Relaxed structures from a DFT study of BuPO3H2 adsorbed on α-cristobalite SiO2(101) with 2.4 OSiMe3 and 2.4 OH per nm²

They can include metastable forms and reference structures, such as a clean host or a free molecule. Learned potentials proposed many of the starting structures, and made any amorphous part.

A slab (C16H59O67PSi36), relaxed in r2SCAN+rVV10 with the first 40 atoms held:
179
Lattice="12.8567 0 0 -2.0524 12.6918 0 0 0 36" pbc="T T F"
H 7.08 2.814 5
H 3.353 5.987 5
H -0.375 9.16 5
H 8.755 12.333 5
H 1.73 0.184 5.474
H 10.859 3.357 5.474
H 7.132 6.53 5.474
H 3.405 9.703 5.474
O 5.86 1.102 6.332
O 2.133 4.275 6.332
O 11.262 7.448 6.332
O 7.535 10.621 6.332
Si 6.589 2.542 6.355
Si 2.862 5.715 6.355
Si -0.866 8.888 6.355
Si 8.264 12.061 6.355
Si 2.254 0.294 6.843
O 9.267 0.518 6.773
Si 11.383 3.467 6.843
O 5.539 3.691 6.773
Si 7.656 6.64 6.843
O 1.812 6.864 6.773
Si 3.929 9.813 6.843
O 10.941 10.037 6.773
O 0 2.816 6.898
O 9.129 5.989 6.898
O 5.402 9.162 6.898
O 1.675 12.335 6.898
Si 5.232 0.017 7.345
O 2.383 1.84 7.29
Si 1.505 3.19 7.345
O 11.512 5.013 7.29
Si 10.634 6.363 7.345
O 7.785 8.186 7.29
Si 6.907 9.536 7.345
O 4.058 11.358 7.29
O 7.806 2.577 7.414
O 4.078 5.75 7.414
O 0.351 8.923 7.414
O 9.48 12.096 7.414
Si 9.106 1.727 7.828
Si 5.373 4.891 7.85
Si 1.648 8.065 7.847
O 10.413 2.672 7.865
O 6.681 5.841 7.865
O 2.954 9.017 7.866
Si 10.774 11.236 7.854
O -0.771 12.182 7.867
O 5.322 0.613 8.843
O 1.57 3.805 8.835
O 10.705 6.987 8.832
O 6.888 10.13 8.869
O 8.88 1.147 9.306
O 5.149 4.295 9.333
O 1.418 7.484 9.331
O 10.528 10.676 9.35
O 9.378 5.16 10.141
O 0.345 1.927 10.192
O 1.955 11.483 10.207
Si 4.74 0.234 10.293
Si 1.024 3.394 10.293
Si 10.136 6.585 10.285
O 5.698 8.304 10.305
Si 6.4 9.756 10.375
O 3.651 1.351 10.698
O 10.984 0.62 10.809
Si 9.513 1.272 10.778
Si 5.751 4.378 10.831
O -0.086 4.466 10.755
Si 2.012 7.555 10.834
O 9.075 7.702 10.753
O -0.239 10.129 10.837
O 7.243 3.758 10.853
O 3.497 6.937 10.857
Si -1.734 10.737 10.853
O 5.354 10.854 10.965
Si 12.486 0.972 11.295
O 9.633 2.8 11.296
Si 8.757 4.157 11.254
Si 1.27 10.474 11.269
O 5.895 0.223 11.422
O 2.219 3.425 11.381
O 5.841 5.902 11.354
O 11.321 6.534 11.379
Si 4.992 7.292 11.365
O 2.08 9.092 11.352
O 7.639 9.766 11.416
O -1.633 12.258 11.407
O 8.523 0.456 11.737
Si 3.506 2.536 11.79
O 4.814 3.488 11.806
Si -0.224 5.688 11.807
O 1.057 6.669 11.778
O 10.213 9.847 11.844
Si 8.916 8.876 11.854
Si 5.202 12.169 11.892
O 12.528 1.683 12.75
O 8.874 4.829 12.727
H 12.299 2.617 12.827
O 5.033 7.953 12.822
O 1.316 11.181 12.758
H 1.145 12.132 12.814
H 8.465 5.69 12.868
O 3.296 1.815 13.212
O -0.365 5.045 13.279
O 8.737 8.186 13.295
H 4.205 8.054 13.367
H 6.651 2.057 13.519
O 5.152 11.919 13.505
H 8.101 12.006 13.625
H -0.044 7.952 13.849
H 10.311 1.036 13.921
H 8.252 2.657 13.932
H 11.053 7.777 13.943
H 6.432 6.244 14.034
H 6.255 9.658 14.034
O 2.866 8.275 14.215
C 9.893 0.112 14.323
C 7.442 2.01 14.272
H 1.121 10.43 14.281
H 3.474 4.617 14.448
C -0.868 7.575 14.463
H 4.146 10.755 14.509
Si 8.044 0.261 14.58
Si 3.211 2.177 14.837
H 0.801 2.782 14.842
H 5.022 3.854 14.812
Si -0.566 5.769 14.774
Si 7.974 8.06 14.771
C 7.093 6.421 14.884
C 6.831 9.495 14.943
H 9.997 4.869 15
H 7.772 5.573 14.997
H 1.041 1.071 15.146
C 3.962 3.865 15.075
H 5.141 0.702 15.189
H 7.043 2.445 15.192
O 1.243 10.021 15.171
H 7.41 10.393 15.162
H 1.799 6.195 15.32
P 2.64 9.295 15.272
O 3.751 10.41 15.337
H 8.353 12.601 15.268
C 1.434 2.066 15.366
H -0.857 8.154 15.387
C 10.915 4.815 15.588
C 4.19 0.857 15.699
H 11.203 3.761 15.651
H 1.611 12.591 15.711
C 0.988 5.63 15.786
H 6.459 6.444 15.777
H 6.126 9.344 15.76
H 1.317 4.604 15.939
H 3.872 4.199 16.112
H 9.816 9.075 16.092
H 9.879 7.312 16.216
C 9.21 8.169 16.16
C 5.611 12.503 16.347
H 1.335 2.239 16.442
H 3.924 7.006 16.383
H 10.707 5.159 16.604
H 5.973 11.514 16.624
H 4.554 12.559 16.597
H 4.406 1.128 16.736
H 0.795 6.06 16.773
C 2.636 8.642 16.935
H 8.196 0.548 16.959
H 1.703 8.085 17.048
H 8.649 8.216 17.1
C 3.841 7.738 17.194
H 4.757 8.337 17.163
H 2.603 9.481 17.635
H 5.118 5.404 17.982
H 2.861 6.383 18.539
C 3.762 7.006 18.527
C 4.992 6.143 18.776
H 5.898 6.753 18.801
H 3.645 7.733 19.338
H 4.925 5.607 19.724

A slab (C16H59O67PSi36), relaxed in r2SCAN+rVV10 with the first 40 atoms held:
179
Lattice="12.8567 0 0 -2.0524 12.6918 0 0 0 36" pbc="T T F"
H 7.08 2.814 5
H 3.353 5.987 5
H -0.375 9.16 5
H 8.755 12.333 5
H 1.73 0.184 5.474
H 10.859 3.357 5.474
H 7.132 6.53 5.474
H 3.405 9.703 5.474
O 5.86 1.102 6.332
O 2.133 4.275 6.332
O 11.262 7.448 6.332
O 7.535 10.621 6.332
Si 6.589 2.542 6.355
Si 2.862 5.715 6.355
Si -0.866 8.888 6.355
Si 8.264 12.061 6.355
Si 2.254 0.294 6.843
O 9.267 0.518 6.773
Si 11.383 3.467 6.843
O 5.539 3.691 6.773
Si 7.656 6.64 6.843
O 1.812 6.864 6.773
Si 3.929 9.813 6.843
O 10.941 10.037 6.773
O 0 2.816 6.898
O 9.129 5.989 6.898
O 5.402 9.162 6.898
O 1.675 12.335 6.898
Si 5.232 0.017 7.345
O 2.383 1.84 7.29
Si 1.505 3.19 7.345
O 11.512 5.013 7.29
Si 10.634 6.363 7.345
O 7.785 8.186 7.29
Si 6.907 9.536 7.345
O 4.058 11.358 7.29
O 7.806 2.577 7.414
O 4.078 5.75 7.414
O 0.351 8.923 7.414
O 9.48 12.096 7.414
Si 9.105 1.727 7.827
Si 5.373 4.891 7.849
Si 1.648 8.064 7.847
O 10.414 2.671 7.866
O 6.682 5.84 7.865
O 2.954 9.017 7.866
Si 10.775 11.236 7.851
O -0.771 12.182 7.867
O 5.305 0.623 8.841
O 1.579 3.804 8.839
O 10.708 6.984 8.834
O 6.893 10.126 8.869
O 8.872 1.145 9.303
O 5.15 4.294 9.331
O 1.426 7.477 9.331
O 10.534 10.663 9.343
O 9.453 5.109 10.145
O 0.424 1.884 10.185
O 2.035 11.438 10.213
Si 4.785 0.206 10.305
Si 1.075 3.362 10.304
Si 10.178 6.551 10.294
O 5.767 8.256 10.305
Si 6.439 9.721 10.377
O 11.033 0.612 10.719
Si 9.55 1.232 10.757
O 3.678 1.272 10.79
O 7.279 3.744 10.793
O -0.052 4.4 10.807
Si 5.782 4.352 10.818
O 3.538 6.923 10.816
Si 2.045 7.524 10.824
O 9.1 7.636 10.796
O -0.196 10.12 10.783
Si -1.698 10.707 10.833
O 5.374 10.784 10.993
Si 8.786 4.12 11.242
Si 12.521 0.938 11.262
O 9.641 2.749 11.318
Si 1.307 10.441 11.257
O 5.985 0.215 11.383
O 2.28 3.394 11.38
O 5.865 5.866 11.373
O 11.384 6.51 11.364
Si 5.027 7.261 11.357
O 2.1 9.052 11.366
O 7.699 9.748 11.393
O -1.61 12.221 11.405
O 8.619 0.353 11.717
Si 3.557 2.507 11.831
O 4.874 3.441 11.796
Si -0.178 5.654 11.823
O 1.12 6.609 11.77
O 10.275 9.793 11.825
Si 8.959 8.849 11.857
Si 5.257 12.125 11.884
O 12.516 1.638 12.721
O 8.855 4.792 12.718
O 1.322 11.147 12.748
H 12.236 2.557 12.8
O 5.041 7.934 12.81
H 1.119 12.091 12.798
H 8.407 5.634 12.85
H 7.589 2.39 13.241
O 3.357 1.861 13.291
O -0.338 5.058 13.312
O 8.772 8.209 13.317
H 4.209 8.018 13.352
O 5.17 11.906 13.498
H -0.022 7.955 13.803
H 8.114 12.303 13.778
H 11.069 7.822 13.89
H 10.093 1.348 13.997
H 6.084 1.923 14.015
H 6.253 9.651 14.042
H 6.444 6.335 14.12
C 7.163 1.992 14.162
O 2.864 8.224 14.205
H 1.144 10.4 14.287
C 9.774 0.396 14.426
H 3.34 4.761 14.361
C -0.86 7.614 14.42
H 4.178 10.711 14.459
Si 7.91 0.338 14.587
H 0.726 2.903 14.709
H 4.899 4.055 14.798
Si -0.595 5.812 14.782
Si 8.022 8.132 14.8
Si 3.138 2.333 14.877
H 7.358 2.725 14.95
H 9.963 4.905 14.925
C 7.135 6.501 14.949
C 6.885 9.578 14.924
C 3.832 4.055 15.036
H 7.818 5.653 15.026
H 7.466 10.496 15.019
H 0.965 1.198 15.056
O 1.283 10.002 15.178
C 1.331 2.202 15.283
H -0.84 8.217 15.329
P 2.671 9.257 15.256
O 3.796 10.36 15.291
H 10.254 0.295 15.403
H 1.747 6.221 15.438
H 3.929 0.105 15.65
C 10.851 4.877 15.557
H 11.145 3.827 15.661
H 6.234 9.501 15.796
C 0.903 5.685 15.876
H 6.536 6.513 15.865
C 4.065 1.144 15.965
H 5.133 1.356 15.977
H 3.713 4.44 16.052
H 1.205 4.661 16.082
H 9.871 9.182 16.082
H 9.939 7.424 16.247
C 9.267 8.277 16.178
H 1.162 2.389 16.347
H 3.971 6.981 16.336
C 5.451 12.564 16.341
H 4.39 12.435 16.54
H 10.594 5.244 16.553
H 5.963 11.651 16.644
H 0.658 6.153 16.834
C 2.703 8.621 16.925
H 7.876 0.687 16.971
H 3.702 1.221 16.994
H 1.769 8.073 17.07
H 4.826 8.299 17.113
H 8.716 8.345 17.121
C 3.906 7.706 17.155
H 2.699 9.465 17.619
H 5.178 5.353 17.908
H 2.937 6.344 18.5
C 3.842 6.962 18.483
C 5.069 6.089 18.709
H 5.98 6.693 18.726
H 3.739 7.681 19.302
H 5.011 5.547 19.654

A slab (C16H59O67PSi36), relaxed in r2SCAN+rVV10 with the first 40 atoms held:
179
Lattice="12.8567 0 0 -2.0524 12.6918 0 0 0 36" pbc="T T F"
H 7.08 2.814 5
H 3.353 5.987 5
H -0.375 9.16 5
H 8.755 12.333 5
H 1.73 0.184 5.474
H 10.859 3.357 5.474
H 7.132 6.53 5.474
H 3.405 9.703 5.474
O 5.86 1.102 6.332
O 2.133 4.275 6.332
O 11.262 7.448 6.332
O 7.535 10.621 6.332
Si 6.589 2.542 6.355
Si 2.862 5.715 6.355
Si -0.866 8.888 6.355
Si 8.264 12.061 6.355
Si 2.254 0.294 6.843
O 9.267 0.518 6.773
Si 11.383 3.467 6.843
O 5.539 3.691 6.773
Si 7.656 6.64 6.843
O 1.812 6.864 6.773
Si 3.929 9.813 6.843
O 10.941 10.037 6.773
O 0 2.816 6.898
O 9.129 5.989 6.898
O 5.402 9.162 6.898
O 1.675 12.335 6.898
Si 5.232 0.017 7.345
O 2.383 1.84 7.29
Si 1.505 3.19 7.345
O 11.512 5.013 7.29
Si 10.634 6.363 7.345
O 7.785 8.186 7.29
Si 6.907 9.536 7.345
O 4.058 11.358 7.29
O 7.806 2.577 7.414
O 4.078 5.75 7.414
O 0.351 8.923 7.414
O 9.48 12.096 7.414
Si 9.105 1.728 7.827
Si 5.373 4.891 7.849
Si 1.648 8.064 7.848
O 10.414 2.671 7.866
O 6.682 5.84 7.865
O 2.954 9.017 7.866
Si 10.775 11.236 7.851
O -0.771 12.182 7.867
O 5.301 0.622 8.842
O 1.579 3.805 8.838
O 10.707 6.984 8.834
O 6.893 10.126 8.868
O 8.872 1.147 9.304
O 5.149 4.294 9.332
O 1.428 7.48 9.332
O 10.535 10.662 9.343
O 9.455 5.106 10.147
O 0.431 1.88 10.184
O 2.04 11.433 10.219
Si 4.787 0.203 10.307
Si 1.076 3.36 10.303
Si 10.179 6.549 10.294
O 5.77 8.253 10.303
Si 6.44 9.719 10.376
O 11.037 0.615 10.716
Si 9.552 1.231 10.757
O 3.679 1.266 10.797
O 7.28 3.744 10.792
O -0.054 4.394 10.807
Si 5.782 4.351 10.818
O 3.54 6.923 10.818
Si 2.047 7.52 10.826
O 9.1 7.633 10.797
O -0.194 10.118 10.782
Si -1.697 10.704 10.833
O 5.373 10.779 10.994
Si 8.785 4.118 11.244
Si 12.524 0.936 11.261
O 9.639 2.746 11.322
Si 1.308 10.438 11.261
O 5.991 0.216 11.38
O 2.283 3.394 11.377
O 5.865 5.864 11.375
O 11.387 6.509 11.361
Si 5.029 7.261 11.357
O 2.097 9.046 11.379
O 7.701 9.747 11.39
O -1.609 12.218 11.406
O 8.625 0.345 11.715
Si 3.557 2.506 11.833
O 4.875 3.438 11.796
Si -0.178 5.649 11.822
O 1.124 6.601 11.768
O 10.277 9.789 11.824
Si 8.959 8.847 11.856
Si 5.26 12.122 11.883
O 12.521 1.635 12.721
O 8.852 4.792 12.72
H 12.237 2.552 12.803
H 8.412 5.639 12.848
O 5.047 7.942 12.806
O 1.322 11.141 12.752
H 1.111 12.083 12.806
H 7.545 2.376 13.215
O 3.351 1.866 13.295
O -0.342 5.056 13.31
O 8.769 8.207 13.315
H 4.227 8.002 13.369
O 5.172 11.906 13.497
H -0.04 7.959 13.777
H 8.116 12.331 13.78
H 11.054 7.82 13.874
H 10.075 1.376 13.996
H 6.061 1.916 14.03
H 6.252 9.658 14.041
H 6.443 6.348 14.128
C 7.142 1.99 14.152
O 2.902 8.182 14.261
H 1.161 10.374 14.279
C 9.766 0.421 14.426
H 3.344 4.771 14.39
C -0.872 7.619 14.401
H 4.18 10.697 14.459
Si 7.902 0.344 14.584
H 0.729 2.935 14.705
H 4.906 4.044 14.779
Si -0.599 5.82 14.776
Si 8.024 8.144 14.802
Si 3.133 2.339 14.88
H 7.352 2.735 14.925
H 9.961 4.909 14.93
C 6.894 9.595 14.917
C 3.846 4.053 15.044
H 7.812 5.668 15.043
C 7.13 6.517 14.959
H 7.481 10.513 14.99
H 0.948 1.227 15.057
O 1.289 9.97 15.169
C 1.323 2.228 15.283
H -0.849 8.228 15.306
P 2.684 9.242 15.28
O 3.794 10.36 15.294
H 10.245 0.327 15.404
H 1.742 6.247 15.422
H 3.91 0.1 15.639
C 10.851 4.886 15.56
H 11.147 3.838 15.669
H 6.254 9.538 15.798
C 0.9 5.712 15.867
H 6.525 6.534 15.872
C 4.045 1.135 15.967
H 5.113 1.344 15.993
H 3.758 4.425 16.068
H 1.208 4.693 16.091
H 9.877 9.196 16.074
H 9.943 7.439 16.247
C 9.272 8.293 16.175
H 1.155 2.42 16.346
C 5.446 12.573 16.34
H 4.386 12.433 16.538
H 10.595 5.258 16.554
H 3.887 6.917 16.569
H 5.969 11.668 16.648
H 0.655 6.194 16.819
H 7.861 0.704 16.966
H 3.67 1.202 16.992
H 4.825 8.329 17.01
C 2.703 8.666 16.971
H 1.766 8.128 17.131
H 8.723 8.366 17.12
C 3.913 7.774 17.25
H 2.694 9.543 17.625
H 2.748 5.527 18.42
C 3.991 7.282 18.694
H 4.933 6.739 18.82
C 2.834 6.379 19.099
H 1.879 6.909 19.082
H 4.043 8.144 19.368
H 2.973 5.991 20.11

A slab (C16H59O67PSi36), relaxed in r2SCAN+rVV10 with the first 40 atoms held:
179
Lattice="12.8567 0 0 -2.0524 12.6918 0 0 0 36" pbc="T T F"
H 7.08 2.814 5
H 3.353 5.987 5
H -0.375 9.16 5
H 8.755 12.333 5
H 1.73 0.184 5.474
H 10.859 3.357 5.474
H 7.132 6.53 5.474
H 3.405 9.703 5.474
O 5.86 1.102 6.332
O 2.133 4.275 6.332
O 11.262 7.448 6.332
O 7.535 10.621 6.332
Si 6.589 2.542 6.355
Si 2.862 5.715 6.355
Si -0.866 8.888 6.355
Si 8.264 12.061 6.355
Si 2.254 0.294 6.843
O 9.267 0.518 6.773
Si 11.383 3.467 6.843
O 5.539 3.691 6.773
Si 7.656 6.64 6.843
O 1.812 6.864 6.773
Si 3.929 9.813 6.843
O 10.941 10.037 6.773
O 0 2.816 6.898
O 9.129 5.989 6.898
O 5.402 9.162 6.898
O 1.675 12.335 6.898
Si 5.232 0.017 7.345
O 2.383 1.84 7.29
Si 1.505 3.19 7.345
O 11.512 5.013 7.29
Si 10.634 6.363 7.345
O 7.785 8.186 7.29
Si 6.907 9.536 7.345
O 4.058 11.358 7.29
O 7.806 2.577 7.414
O 4.078 5.75 7.414
O 0.351 8.923 7.414
O 9.48 12.096 7.414
Si 1.651 8.074 7.83
Si 9.102 1.718 7.85
O 10.408 2.671 7.867
Si 5.372 4.891 7.853
O 6.684 5.836 7.867
O 2.959 9.018 7.865
Si 10.775 11.236 7.85
O -0.773 12.186 7.865
O 5.288 0.622 8.846
O 10.735 6.964 8.84
O 7.001 10.147 8.832
O 1.476 3.797 8.857
O 8.87 1.15 9.341
O 1.42 7.506 9.313
O 10.547 10.637 9.332
O 5.124 4.34 9.353
O 9.391 5.155 10.186
O 5.691 8.313 10.18
O 1.876 11.536 10.202
Si 4.716 0.256 10.31
O 0.299 1.966 10.304
Si 10.13 6.595 10.282
Si 6.411 9.761 10.276
Si 0.978 3.429 10.359
O 9.041 7.721 10.659
O 5.325 10.881 10.671
Si 9.455 1.229 10.849
O 3.682 1.402 10.774
O 3.502 6.981 10.838
Si 2.03 7.63 10.795
Si -1.729 10.727 10.838
O 10.939 0.61 10.873
O 7.202 3.811 10.855
Si 5.712 4.431 10.857
O -0.087 4.52 10.924
O -0.242 10.098 10.887
Si 8.718 4.155 11.262
Si 5.006 7.354 11.297
O 2.143 9.157 11.326
Si 1.263 10.514 11.302
O -1.631 12.254 11.348
O 5.895 0.187 11.416
Si 12.445 0.958 11.367
O 9.525 2.771 11.358
O 2.227 3.483 11.382
O 5.818 5.958 11.391
O 11.266 6.574 11.433
O 7.577 9.76 11.396
O 1.033 6.803 11.739
O 8.485 0.361 11.798
Si 3.493 2.597 11.847
Si 8.88 8.88 11.778
O 10.172 9.851 11.809
Si 5.178 12.04 11.789
O 4.795 3.562 11.86
Si -0.23 5.814 11.881
O 8.788 4.868 12.745
O 12.489 1.634 12.815
H 8.631 5.822 12.816
O 5.055 8.069 12.75
H 4.878 9.016 12.82
O 1.36 11.168 12.788
H 1.02 12.06 12.92
O 8.687 8.113 13.18
O 5.075 11.28 13.209
O 3.248 1.943 13.292
H 11.667 1.642 13.376
O -0.268 5.512 13.486
H -0.839 8.348 13.561
H 2.668 5.464 13.806
H 2.813 7.215 13.783
H 0.773 8.927 13.957
H 5.438 0.956 14.066
O 10.319 1.725 14.24
H 8.557 4.003 14.155
C 2.4 6.377 14.344
C -0.039 8.286 14.304
H 7.109 1.446 14.35
H 11.514 4.243 14.462
H 8.912 10.847 14.548
H 1.004 3.613 14.589
Si 0.553 6.532 14.585
C 6.294 0.818 14.725
Si 8.643 8.39 14.822
H 10.459 10.052 14.83
Si 4.818 11.751 14.788
Si 2.942 2.1 14.919
H 6.219 8.931 14.863
H 2.691 10.497 14.869
H 0.485 1.989 15.006
O 8.586 3.475 14.991
H 10.547 6.847 15.044
H 5.151 3.249 15.149
C 9.407 10.062 15.125
C 1.235 2.75 15.213
P 9.993 2.797 15.215
H 6.513 7.228 15.155
H -0.42 8.717 15.233
H 0.146 12.465 15.2
O 11.067 3.954 15.282
H 2.906 6.356 15.312
H 7.136 12.404 15.288
C 6.877 8.234 15.378
H 4.037 9.515 15.46
C 3.602 10.519 15.472
H 1.876 12.558 15.54
H 3.813 4.302 15.602
H 9.071 6.085 15.622
C 9.627 7.025 15.601
C 2.982 0.388 15.653
H 6.032 1.193 15.716
C 4.188 3.279 15.658
C 6.4 11.75 15.764
H 6.841 10.766 15.9
H 9.352 10.345 16.18
H 1.144 3.048 16.261
C 0.168 6.028 16.334
H 6.783 8.396 16.455
H 3.327 10.745 16.505
H 11.179 0.549 16.593
H 0.593 5.059 16.59
H -0.893 6.003 16.567
H 9.901 7.267 16.631
H 2.757 0.449 16.722
H 4.361 3.052 16.714
H 6.187 12.151 16.761
C 9.884 2.238 16.908
H 8.944 1.684 16.987
H 0.643 6.78 16.974
C 11.066 1.363 17.317
H 11.988 1.95 17.265
H 9.794 3.119 17.55
H 10.178 11.782 18.413
C 10.907 0.78 18.715
H 9.986 0.186 18.752
H 0.161 0.5 19.118
C 10.042 12.608 19.116
H 10.777 1.593 19.437
H 9.914 12.183 20.112

A slab (C16H59O67PSi36), relaxed in r2SCAN+rVV10 with the first 40 atoms held:
179
Lattice="12.8567 0 0 -2.0524 12.6918 0 0 0 36" pbc="T T F"
H 7.08 2.814 5
H 3.353 5.987 5
H -0.375 9.16 5
H 8.755 12.333 5
H 1.73 0.184 5.474
H 10.859 3.357 5.474
H 7.132 6.53 5.474
H 3.405 9.703 5.474
O 5.86 1.102 6.332
O 2.133 4.275 6.332
O 11.262 7.448 6.332
O 7.535 10.621 6.332
Si 6.589 2.542 6.355
Si 2.862 5.715 6.355
Si -0.866 8.888 6.355
Si 8.264 12.061 6.355
Si 2.254 0.294 6.843
O 9.267 0.518 6.773
Si 11.383 3.467 6.843
O 5.539 3.691 6.773
Si 7.656 6.64 6.843
O 1.812 6.864 6.773
Si 3.929 9.813 6.843
O 10.941 10.037 6.773
O 0 2.816 6.898
O 9.129 5.989 6.898
O 5.402 9.162 6.898
O 1.675 12.335 6.898
Si 5.232 0.017 7.345
O 2.383 1.84 7.29
Si 1.505 3.19 7.345
O 11.512 5.013 7.29
Si 10.634 6.363 7.345
O 7.785 8.186 7.29
Si 6.907 9.536 7.345
O 4.058 11.358 7.29
O 7.806 2.577 7.414
O 4.078 5.75 7.414
O 0.351 8.923 7.414
O 9.48 12.096 7.414
Si 9.102 1.721 7.836
Si 5.377 4.892 7.843
Si 1.649 8.068 7.836
O 10.411 2.667 7.867
O 6.681 5.845 7.865
O 2.955 9.017 7.866
Si 10.78 11.236 7.859
O -0.773 12.192 7.864
O 5.248 0.628 8.841
O 10.67 7.003 8.829
O 6.949 10.154 8.844
O 1.527 3.79 8.856
O 8.863 1.119 9.31
O 5.18 4.289 9.324
O 1.426 7.47 9.312
O 10.617 10.661 9.36
O 9.639 5.028 10.183
O 5.852 8.218 10.207
Si 4.831 0.198 10.338
O 0.526 1.851 10.307
Si 10.25 6.523 10.312
Si 6.507 9.69 10.328
O 2.138 11.402 10.297
Si 1.146 3.347 10.364
O 11.088 0.584 10.616
Si 9.586 1.149 10.748
O 7.39 3.764 10.7
O 3.636 6.899 10.654
Si 5.881 4.324 10.78
Si 2.142 7.49 10.755
O 3.743 1.221 10.934
O 9.117 7.497 10.921
O -0.12 10.129 10.883
Si -1.649 10.66 10.872
O 5.394 10.704 10.924
O 0.019 4.326 10.995
Si 8.884 4.058 11.239
Si 5.109 7.216 11.24
O 6.131 0.241 11.291
Si 12.531 0.88 11.278
O 9.671 2.65 11.344
O 2.429 3.425 11.336
O 11.542 6.558 11.275
O 2.217 9 11.344
O 7.75 9.699 11.348
Si 1.399 10.396 11.327
O 5.936 5.836 11.359
O -1.628 12.166 11.481
O 8.739 0.204 11.738
O 1.285 6.555 11.736
O 5.028 3.39 11.768
O 10.325 9.67 11.768
Si 5.316 12.045 11.827
Si 3.665 2.53 11.885
Si -0.079 5.698 11.859
Si 8.979 8.795 11.894
O 12.36 1.591 12.748
H 12.093 2.519 12.744
O 8.931 4.686 12.73
O 5.061 7.833 12.739
O 1.381 11.037 12.835
H 8.52 5.542 12.886
H 4.767 8.741 12.858
H 2.227 11.266 13.236
H -0.189 8.415 13.285
O 3.467 2.1 13.414
O -0.279 5.361 13.417
O 8.694 8.272 13.377
O 5.057 11.656 13.369
H 7.712 2.048 13.598
H 11.038 8.06 13.837
H 6.002 1.756 13.928
H 0.09 11.873 13.897
H 4.026 5.104 14.046
C -0.774 8.067 14.141
H 9.826 0.114 14.257
C 7.009 1.652 14.336
H 6.837 5.965 14.261
H 6.396 9.823 14.348
H 12.273 0.985 14.385
H 2.228 7.017 14.36
H 1.098 3.787 14.462
O 10.581 10.85 14.522
H 5.42 4.151 14.551
O -0.259 12.437 14.612
Si -0.146 6.423 14.712
Si 5.386 12.576 14.741
C 4.389 4.405 14.803
Si 3.355 2.857 14.896
Si 8.044 8.037 14.886
H -0.683 8.832 14.912
H 8.383 5.544 15.032
C 7.55 6.249 15.04
H 5.621 8.441 15.125
C 6.512 9.072 15.128
C 7.197 12.524 15.141
H 7.087 2.29 15.22
C 1.63 6.693 15.215
P -1.653 11.979 15.232
O 12.403 0.618 15.287
C 1.576 3.21 15.254
H 1.027 2.277 15.376
H 7.574 11.558 15.475
H 2.115 5.827 15.658
H 4.4 4.936 15.759
H 10.674 5.534 15.789
H 3.252 11.881 15.785
H 9.482 0.567 15.916
H 7.029 6.123 15.994
H 1.65 7.503 15.952
C 11.722 5.64 16.078
H 9.603 9.507 16.068
H 6.559 9.59 16.088
C 4.307 11.827 16.06
H 3.509 0.762 16.183
H 5.068 1.604 16.223
C 3.989 1.741 16.242
H 1.483 3.77 16.187
H 10.165 7.839 16.17
C 9.28 8.473 16.2
H 4.567 10.777 16.203
H -0.75 4.641 16.297
H 0.524 10.64 16.553
H -0.854 9.618 16.93
H 11.761 6.226 16.999
C -1.29 11.726 16.973
H 4.419 12.337 17.019
H 3.728 2.183 17.209
H 8.812 8.357 17.181
C -0.348 10.547 17.211
H -0.847 12.656 17.346
H 10.618 11.586 17.5
H 1.965 9.379 18.212
H 0.603 8.329 18.603
C 0.13 10.444 18.654
C 1.086 9.276 18.855
H 0.624 11.381 18.937
H -0.735 10.34 19.317
H 1.434 9.21 19.886
